Relaxed crystal structures

Ag16Mg7ZnGe8O32 (I-4), relaxed in r2SCAN:
{"group": "I-4", "cell": {"a": 10.129, "c": 17.148}, "sites": [["Ag", "2a", 0, 0, 0], ["Ag", "2b", 0, 0, 0.5], ["Ag", "4f", 0, 0.5, 0.5006], ["Ag", "8g", 0.0006, 0.2492, 0.1252], ["Ag", "8g", 0.0012, 0.2492, 0.6252], ["Ag", "8g", 0.2484, 0.7491, 0.2508], ["Mg", "2c", 0, 0.5, 0.25], ["Mg", "4e", 0, 0, 0.2505], ["Mg", "8g", 0.2495, 0.2497, 1], ["Zn", "2d", 0, 0.5, 0.75], ["Ge", "8g", 0.0001, 0.2505, 0.8745], ["Ge", "8g", 0.0003, 0.2507, 0.3754], ["O", "8g", 0.0807, 0.8664, 0.3163], ["O", "8g", 0.0808, 0.8661, 0.8151], ["O", "8g", 0.0815, 0.3676, 0.3164], ["O", "8g", 0.0844, 0.3673, 0.8163], ["O", "8g", 0.1168, 0.1684, 0.9336], ["O", "8g", 0.1169, 0.169, 0.4344], ["O", "8g", 0.1172, 0.668, 0.4341], ["O", "8g", 0.1169, 0.6689, 0.9338]]}

Ag16Mg7SnGe8O32 (I-4), relaxed in r2SCAN:
{"group": "I-4", "cell": {"a": 10.159, "c": 17.315}, "sites": [["Ag", "2a", 0, 0, 0], ["Ag", "2b", 0, 0, 0.5], ["Ag", "4f", 0, 0.5, 0.0021], ["Ag", "8g", 0.0004, 0.2519, 0.1243], ["Ag", "8g", 0.0055, 0.2432, 0.6239], ["Ag", "8g", 0.2467, 0.2519, 0.2461], ["Mg", "2c", 0, 0.5, 0.25], ["Mg", "4e", 0, 0, 0.2488], ["Mg", "8g", 0.2478, 0.7507, 0.4999], ["Sn", "2d", 0, 0.5, 0.75], ["Ge", "8g", 0.0013, 0.7548, 0.8791], ["Ge", "8g", 0.0023, 0.2502, 0.3746], ["O", "8g", 0.0775, 0.8655, 0.3146], ["O", "8g", 0.0804, 0.8672, 0.8175], ["O", "8g", 0.0823, 0.368, 0.3162], ["O", "8g", 0.0878, 0.3628, 0.8207], ["O", "8g", 0.1156, 0.6707, 0.4335], ["O", "8g", 0.1175, 0.1679, 0.4336], ["O", "8g", 0.1168, 0.6688, 0.9353], ["O", "8g", 0.118, 0.1672, 0.9362]]}

CaAg16Mg7Ge8O32 (I-4), relaxed in r2SCAN:
{"group": "I-4", "cell": {"a": 10.118, "c": 17.421}, "sites": [["Ag", "2a", 0, 0, 0], ["Ag", "2b", 0, 0, 0.5], ["Ag", "4f", 0, 0.5, 0.0005], ["Ag", "8g", 0.0024, 0.244, 0.1203], ["Ag", "8g", 0.0033, 0.2498, 0.6275], ["Ag", "8g", 0.2448, 0.2534, 0.743], ["Ca", "2c", 0, 0.5, 0.25], ["Mg", "2d", 0, 0.5, 0.75], ["Mg", "4e", 0, 0, 0.2483], ["Mg", "8g", 0.2459, 0.7492, 0.4976], ["Ge", "8g", 0.0011, 0.2523, 0.8766], ["Ge", "8g", 0.0089, 0.2445, 0.3773], ["O", "8g", 0.0745, 0.8659, 0.3156], ["O", "8g", 0.0784, 0.8666, 0.8184], ["O", "8g", 0.0811, 0.3679, 0.8167], ["O", "8g", 0.1027, 0.3572, 0.3233], ["O", "8g", 0.111, 0.6704, 0.4321], ["O", "8g", 0.1156, 0.173, 0.9372], ["O", "8g", 0.1187, 0.6679, 0.9339], ["O", "8g", 0.1211, 0.1604, 0.437]]}

Ag16Mg7BeGe8O32 (I-4), no spin, relaxed in r2SCAN:
{"group": "I-4", "cell": {"a": 10.105, "c": 16.877}, "sites": [["Ag", "2a", 0, 0, 0], ["Ag", "2b", 0, 0, 0.5], ["Ag", "4f", 0, 0.5, 0.4967], ["Ag", "8g", -0.0033, 0.2474, 0.1216], ["Ag", "8g", -0.0046, 0.2544, 0.6325], ["Ag", "8g", 0.2549, 0.7569, 0.2422], ["Mg", "2c", 0, 0.5, 0.25], ["Mg", "4e", 0, 0, 0.2473], ["Mg", "8g", 0.2505, 0.2535, 0.9984], ["Be", "2d", 0, 0.5, 0.75], ["Ge", "8g", -0.0079, 0.2595, 0.8715], ["Ge", "8g", -0.001, 0.2482, 0.3728], ["O", "8g", 0.084, 0.8667, 0.3125], ["O", "8g", 0.0868, 0.865, 0.8159], ["O", "8g", 0.0836, 0.3662, 0.3149], ["O", "8g", 0.0617, 0.3797, 0.807], ["O", "8g", 0.1134, 0.1797, 0.9303], ["O", "8g", 0.1168, 0.1648, 0.4314], ["O", "8g", 0.1171, 0.669, 0.4327], ["O", "8g", 0.1224, 0.6635, 0.9349]]}

Ag16Mg8Ge7SiO32 (I-4), relaxed in r2SCAN:
{"group": "I-4", "cell": {"a": 10.092, "c": 17.14}, "sites": [["Ag", "2a", 0, 0, 0], ["Ag", "2b", 0, 0, 0.5], ["Ag", "4f", 0, 0.5, 0.0016], ["Ag", "8g", 0.0018, 0.2502, 0.1232], ["Ag", "8g", 0.0031, 0.2557, 0.6292], ["Ag", "8g", 0.2469, 0.2525, 0.7474], ["Mg", "8g", 0.0002, 0.2482, 0.3741], ["Mg", "8g", 0.0024, 0.2531, 0.8743], ["Ge", "2c", 0, 0.5, 0.25], ["Ge", "4e", 0, 0, 0.249], ["Ge", "8g", 0.2484, 0.2494, 0.5005], ["Si", "2d", 0, 0.5, 0.75], ["O", "8g", 0.07, 0.6126, 0.8052], ["O", "8g", 0.0819, 0.6178, 0.3087], ["O", "8g", 0.0832, 0.1168, 0.8097], ["O", "8g", 0.0837, 0.1159, 0.308], ["O", "8g", 0.1323, 0.3304, 0.4404], ["O", "8g", 0.1317, 0.8283, 0.9404], ["O", "8g", 0.1344, 0.3332, 0.942], ["O", "8g", 0.1338, 0.8341, 0.4396]]}

Ag16PbMg7Ge8O32 (I-4), relaxed in r2SCAN:
{"group": "I-4", "cell": {"a": 10.128, "c": 17.493}, "sites": [["Ag", "2a", 0, 0, 0], ["Ag", "2b", 0, 0, 0.5], ["Ag", "4f", 0, 0.5, 0.0033], ["Ag", "8g", 0.0038, 0.2409, 0.1187], ["Ag", "8g", 0.0048, 0.2491, 0.6299], ["Ag", "8g", 0.2429, 0.2558, 0.7416], ["Pb", "2c", 0, 0.5, 0.25], ["Mg", "2d", 0, 0.5, 0.75], ["Mg", "4e", 0, 0, 0.2467], ["Mg", "8g", 0.2445, 0.7501, 0.4973], ["Ge", "8g", 0.0011, 0.254, 0.8778], ["Ge", "8g", 0.0108, 0.2412, 0.3782], ["O", "8g", 0.0718, 0.8649, 0.314], ["O", "8g", 0.0773, 0.8658, 0.8198], ["O", "8g", 0.0806, 0.3686, 0.8173], ["O", "8g", 0.1092, 0.6726, 0.4316], ["O", "8g", 0.1125, 0.3527, 0.3271], ["O", "8g", 0.1146, 0.1753, 0.939], ["O", "8g", 0.1195, 0.6662, 0.9344], ["O", "8g", 0.1225, 0.1565, 0.4374]]}

Ag16Mg7CdGe8O32 (I-4), relaxed in r2SCAN:
{"group": "I-4", "cell": {"a": 10.129, "c": 17.327}, "sites": [["Ag", "2a", 0, 0, 0], ["Ag", "2b", 0, 0, 0.5], ["Ag", "4f", 0, 0.5, 0.5017], ["Ag", "8g", 0.0043, 0.2443, 0.6199], ["Ag", "8g", 0.0036, 0.2488, 0.1278], ["Ag", "8g", 0.2447, 0.255, 0.2429], ["Mg", "2c", 0, 0.5, 0.25], ["Mg", "4e", 0, 0, 0.2522], ["Mg", "8g", 0.2465, 0.7506, 0.9984], ["Cd", "2d", 0, 0.5, 0.75], ["Ge", "8g", 0.0015, 0.2529, 0.3768], ["Ge", "8g", 0.0071, 0.2461, 0.8761], ["O", "8g", 0.0752, 0.8651, 0.8142], ["O", "8g", 0.078, 0.8658, 0.3183], ["O", "8g", 0.0816, 0.3687, 0.3171], ["O", "8g", 0.1018, 0.3594, 0.8223], ["O", "8g", 0.1123, 0.6712, 0.9324], ["O", "8g", 0.1162, 0.1725, 0.437], ["O", "8g", 0.1181, 0.6671, 0.4344], ["O", "8g", 0.1198, 0.1616, 0.9356]]}

Ag16Mg7HgGe8O32 (I-4), relaxed in r2SCAN:
{"group": "I-4", "cell": {"a": 10.138, "c": 17.342}, "sites": [["Ag", "2a", 0, 0, 0], ["Ag", "2b", 0, 0, 0.5], ["Ag", "4f", 0, 0.5, 0.5019], ["Ag", "8g", 0.0043, 0.2487, 0.1275], ["Ag", "8g", 0.0065, 0.2429, 0.6196], ["Ag", "8g", 0.2429, 0.2557, 0.2412], ["Mg", "2c", 0, 0.5, 0.25], ["Mg", "4e", 0, 0, 0.2523], ["Mg", "8g", 0.2462, 0.7505, 0.9982], ["Hg", "2d", 0, 0.5, 0.75], ["Ge", "8g", 0.002, 0.2534, 0.377], ["Ge", "8g", 0.0082, 0.2455, 0.8766], ["O", "8g", 0.074, 0.8645, 0.8141], ["O", "8g", 0.077, 0.8652, 0.3182], ["O", "8g", 0.0819, 0.3693, 0.3173], ["O", "8g", 0.1076, 0.3569, 0.8242], ["O", "8g", 0.1113, 0.6716, 0.9324], ["O", "8g", 0.1161, 0.1729, 0.4373], ["O", "8g", 0.1182, 0.6673, 0.4344], ["O", "8g", 0.1202, 0.1603, 0.9361]]}

Ag16Mg8Ge7O28(CO4) (I-4), relaxed in r2SCAN:
{"group": "I-4", "cell": {"a": 10.07, "c": 16.911}, "sites": [["Ag", "2a", 0, 0, 0], ["Ag", "2b", 0, 0, 0.5], ["Ag", "4f", 0, 0.5, 0.0068], ["Ag", "8g", 0.0037, 0.2475, 0.1201], ["Ag", "8g", 0.0064, 0.2631, 0.6357], ["Ag", "8g", 0.2439, 0.2559, 0.7481], ["Mg", "8g", 0.0013, 0.7535, 0.3726], ["Mg", "8g", 0.0058, 0.264, 0.8716], ["Ge", "2c", 0, 0.5, 0.25], ["Ge", "4e", 0, 0, 0.2468], ["Ge", "8g", 0.2454, 0.2493, 0.5016], ["C", "2d", 0, 0.5, 0.75], ["O", "8g", 0.0576, 0.5983, 0.798], ["O", "8g", 0.0832, 0.1189, 0.8114], ["O", "8g", 0.0848, 0.1158, 0.3062], ["O", "8g", 0.0846, 0.6174, 0.3087], ["O", "8g", 0.1292, 0.8207, 0.9379], ["O", "8g", 0.1316, 0.3291, 0.4386], ["O", "8g", 0.1356, 0.8394, 0.4373], ["O", "8g", 0.1367, 0.3361, 0.944]]}
